Relaxed structures: Cmcm Al2TiO5(010) on P63/mmc InSe(0001)

2 cells of Al2TiO5(010) on 5 of InSe(0001), with [100] along [1-100]; the film is strained by +4.4% and −2.9% in the plane and +0.4% along its normal. The learned potential PET-MAD placed the film on the substrate, for up to three pairs of terminations. DFT then relaxed up to 6 Å on each side of the interface, with the rest of the substrate held and the rest of the film rigid, and the same atoms of each slab alone.

The interface (32 Al, 30 In, 80 O, 30 Se and 16 Ti atoms), relaxed in r2SCAN+rVV10:
188
Lattice="0 6.9726 0 -10.0641 -3.4863 0 0 0 56" pbc="T T F"
Se -10.058 -1.156 6.702
Se -6.032 -1.156 6.702
Se -8.045 2.33 6.702
Se -4.019 2.33 6.702
Se -2.006 5.816 6.702
In -8.045 -2.317 7.971
In -10.058 1.17 7.971
In -6.033 1.17 7.971
In -2.007 1.17 7.971
In -4.02 4.656 7.971
In -8.051 -2.324 10.769
In -6.038 1.162 10.769
In -2.013 1.162 10.769
In -4.026 4.648 10.769
In 0 4.648 10.769
Se -6.038 -1.162 12.036
Se -8.051 2.324 12.036
Se -4.026 2.324 12.036
Se 0 2.324 12.036
Se -2.013 5.811 12.036
Se -8.051 -2.324 15.165
Se -6.038 1.162 15.165
Se -2.013 1.162 15.165
Se -4.026 4.648 15.165
Se 0 4.648 15.165
In -6.038 -1.162 16.433
In -8.051 2.324 16.433
In -4.026 2.324 16.433
In 0 2.324 16.433
In -2.013 5.811 16.433
In -6.038 -1.162 19.224
In -8.051 2.324 19.224
In -4.026 2.324 19.224
In 0 2.324 19.224
In -2.013 5.811 19.224
Se -8.051 -2.324 20.492
Se -6.038 1.162 20.492
Se -2.013 1.162 20.492
Se -4.026 4.648 20.492
Se 0 4.648 20.492
Se -6.038 -1.162 23.621
Se -8.051 2.324 23.621
Se -4.026 2.324 23.621
Se 0 2.324 23.621
Se -2.013 5.811 23.621
In -8.055 -2.32 24.89
In -6.039 1.161 24.894
In -2.007 1.158 24.873
In -0.006 4.644 24.873
In -4.023 4.653 24.89
In -8.046 -2.311 27.676
In -6.041 1.142 27.679
In -2.006 1.164 27.656
In -0.011 4.648 27.656
In -4.037 4.662 27.675
Se -6.042 -1.167 28.925
Se -8.076 2.33 28.889
Se -4.006 2.33 28.887
Se -0.009 2.329 28.973
Se -2.008 5.816 28.968
O -7.408 0.561 31.365
O -4.675 0.559 31.355
O -4.565 4.107 31.443
O -7.525 4.104 31.459
Al -3.239 0.593 32.343
Al -8.835 0.592 32.359
Ti -6.038 4.09 32.435
Al -3.063 4.08 32.448
Al -9.025 -2.891 32.464
Ti -6.035 0.587 32.484
O -9.316 2.273 32.624
O -2.74 2.274 32.567
O -2.756 5.886 32.618
O -9.305 -1.085 32.665
O -0.81 0.592 33.256
O -1.223 4.079 33.263
O -6.019 -1.173 33.419
O -6.013 2.364 33.398
O -7.875 0.6 33.939
O -4.201 0.6 33.92
Ti -1.045 2.334 34.005
O -7.996 4.077 33.986
O -4.095 4.077 33.967
Ti -1.047 5.824 34.004
Al -7.998 -1.144 34.397
Al -4.186 -1.148 34.389
Al -7.993 2.335 34.404
Al -4.207 2.339 34.394
O -9.734 -1.099 35.248
O -9.729 2.286 35.241
O -2.422 2.285 35.23
O -2.414 5.874 35.239
O -4.737 -1.15 36.095
O -7.411 -1.149 36.095
O -7.409 2.339 36.097
O -4.74 2.339 36.098
Al -9.105 -1.148 36.977
Al -9.105 2.338 36.977
Al -3.046 2.336 36.978
Al -3.046 5.822 36.978
Ti -6.077 -1.148 37.349
Ti -6.077 2.338 37.349
O -9.275 -2.892 37.453
O -9.275 0.595 37.453
O -2.876 0.593 37.454
O -2.876 4.079 37.454
O -1.046 2.336 37.913
O -1.046 5.822 37.913
O -6.08 0.594 38.117
O -6.08 4.081 38.117
O -7.908 -1.15 38.579
O -4.246 -1.149 38.579
O -7.908 2.336 38.579
O -4.246 2.338 38.579
Ti -1.043 0.592 38.682
Ti -1.043 4.078 38.682
Al -8.078 0.594 39.053
Al -4.074 0.595 39.055
Al -8.078 4.08 39.053
Al -4.074 4.082 39.055
O -9.764 -2.857 39.956
O -9.764 0.629 39.956
O -2.389 0.563 39.955
O -2.389 4.05 39.955
O -7.421 0.563 40.756
O -4.73 0.626 40.757
O -7.421 4.049 40.756
O -4.73 4.112 40.757
Al -9.105 -2.891 41.656
Al -9.105 0.595 41.656
Al -3.046 0.593 41.657
Al -3.046 4.079 41.657
Ti -6.077 0.595 42.029
Ti -6.077 4.082 42.029
O -9.275 -1.149 42.133
O -9.275 2.338 42.133
O -2.876 2.336 42.134
O -2.876 5.822 42.134
O -1.046 0.593 42.593
O -1.046 4.079 42.593
O -6.08 -1.149 42.797
O -6.08 2.337 42.797
O -7.908 0.593 43.259
O -4.246 0.594 43.259
O -7.908 4.079 43.259
O -4.246 4.081 43.259
Ti -1.043 2.335 43.362
Ti -1.043 5.821 43.362
Al -8.078 -1.149 43.732
Al -4.074 -1.148 43.735
Al -8.078 2.337 43.732
Al -4.074 2.338 43.735
O -9.776 -1.15 44.604
O -9.776 2.336 44.604
O -2.377 2.338 44.605
O -2.377 5.824 44.605
O -7.464 -1.148 45.475
O -4.688 -1.148 45.476
O -7.464 2.338 45.475
O -4.688 2.338 45.476
Al -9.234 -1.15 46.31
Al -9.234 2.337 46.31
Al -2.912 2.338 46.313
Al -2.912 5.824 46.313
O -9.211 -2.893 46.746
Ti -6.076 -1.149 46.692
O -9.211 0.593 46.746
Ti -6.076 2.337 46.692
O -2.947 0.595 46.752
O -2.947 4.081 46.752
O -1.05 2.339 47.304
O -1.05 5.826 47.304
O -6.079 0.594 47.45
O -6.079 4.08 47.45
O -7.822 -1.15 48.115
O -4.345 -1.148 48.125
O -7.822 2.336 48.115
O -4.345 2.338 48.125
Al -8.22 0.593 48.291
Al -3.944 0.595 48.293
Ti -1.049 0.596 48.281
Al -8.22 4.079 48.291
Al -3.944 4.081 48.293
Ti -1.049 4.082 48.281
O -9.673 -2.89 49.304
O -9.673 0.596 49.304
O -2.489 0.598 49.305
O -2.489 4.085 49.305

The strained slab of Cmcm Al2TiO5(010) alone (32 Al, 80 O and 16 Ti atoms), relaxed in r2SCAN+rVV10:
128
Lattice="0 6.9726 0 -10.0641 -3.4863 0 0 0 32" pbc="T T F"
O -7.388 0.58 7.031
O -4.626 0.635 7.005
O -4.519 4.045 7.103
O -7.512 4.096 7.141
Al -3.211 0.608 8.018
Al -8.78 0.592 8.06
Ti -5.991 0.592 8.115
Ti -5.998 4.087 8.075
Al -3.037 4.072 8.13
Al -8.986 -2.889 8.17
O -2.636 2.271 8.201
O -9.256 2.27 8.344
O -2.738 5.891 8.27
O -9.296 -1.077 8.351
O -5.9 -1.169 9.02
O -0.773 0.584 8.952
O -1.212 4.093 8.964
O -6.017 2.369 9.094
O -7.836 0.577 9.636
O -4.168 0.624 9.589
O -4.066 4.064 9.642
Ti -1.066 2.334 9.676
O -7.971 4.1 9.689
Ti -1.033 5.828 9.709
Al -4.194 -1.143 10.044
Al -8.07 -1.138 10.113
Al -7.953 2.335 10.069
Al -4.247 2.344 10.093
O -9.753 -1.092 10.944
O -9.713 2.283 10.93
O -2.428 2.285 10.909
O -2.416 5.882 10.921
O -7.418 -1.145 11.784
O -4.744 -1.146 11.767
O -7.403 2.341 11.78
O -4.74 2.343 11.792
Al -9.108 -1.146 12.662
Al -9.108 2.341 12.662
Al -3.049 2.339 12.663
Al -3.049 5.825 12.663
Ti -6.08 -1.145 13.034
Ti -6.08 2.341 13.034
O -9.278 -2.889 13.138
O -9.278 0.597 13.138
O -2.88 0.596 13.139
O -2.88 4.082 13.139
O -1.049 2.339 13.598
O -1.049 5.825 13.598
O -6.083 0.597 13.803
O -6.083 4.083 13.803
O -7.912 -1.147 14.264
O -4.249 -1.146 14.264
O -7.912 2.339 14.264
O -4.249 2.34 14.264
Ti -1.047 0.594 14.367
Ti -1.047 4.081 14.367
Al -8.081 0.597 14.738
Al -4.077 0.598 14.74
Al -8.081 4.083 14.738
Al -4.077 4.084 14.74
O -9.767 -2.855 15.641
O -9.767 0.632 15.641
O -2.392 0.566 15.64
O -2.392 4.052 15.64
O -7.424 0.565 16.441
O -4.734 0.629 16.442
O -7.424 4.052 16.441
O -4.734 4.115 16.442
Al -9.108 -2.889 17.341
Al -9.108 0.598 17.341
Al -3.049 0.596 17.343
Al -3.049 4.082 17.343
Ti -6.08 0.598 17.714
Ti -6.08 4.084 17.714
O -9.278 -1.146 17.818
O -9.278 2.34 17.818
O -2.88 2.339 17.819
O -2.88 5.825 17.819
O -1.049 0.596 18.278
O -1.049 4.082 18.278
O -6.083 -1.146 18.482
O -6.083 2.34 18.482
O -7.912 0.596 18.944
O -4.249 0.597 18.944
O -7.912 4.082 18.944
O -4.249 4.083 18.944
Ti -1.047 2.338 19.047
Ti -1.047 5.824 19.047
Al -8.081 -1.146 19.418
Al -4.077 -1.145 19.42
Al -8.081 2.34 19.418
Al -4.077 2.341 19.42
O -9.78 -1.147 20.289
O -9.78 2.339 20.289
O -2.381 2.34 20.29
O -2.381 5.827 20.29
O -7.467 -1.146 21.16
O -4.691 -1.145 21.162
O -7.467 2.341 21.16
O -4.691 2.341 21.162
Al -9.238 -1.147 21.995
Al -9.238 2.339 21.995
Al -2.915 2.341 21.998
Al -2.915 5.827 21.998
O -9.215 -2.89 22.431
Ti -6.079 -1.147 22.377
O -9.215 0.596 22.431
O -2.95 0.598 22.438
Ti -6.079 2.34 22.377
O -2.95 4.084 22.438
O -1.054 2.342 22.989
O -1.054 5.828 22.989
O -6.082 0.596 23.135
O -6.082 4.083 23.135
O -7.825 -1.147 23.8
O -4.348 -1.146 23.81
O -7.825 2.339 23.8
O -4.348 2.341 23.81
Al -8.223 0.596 23.976
Al -3.947 0.597 23.979
Ti -1.053 0.599 23.966
Al -8.223 4.082 23.976
Al -3.947 4.084 23.979
Ti -1.053 4.085 23.966
O -9.676 -2.887 24.989
O -9.676 0.599 24.989
O -2.492 0.601 24.99
O -2.492 4.087 24.99
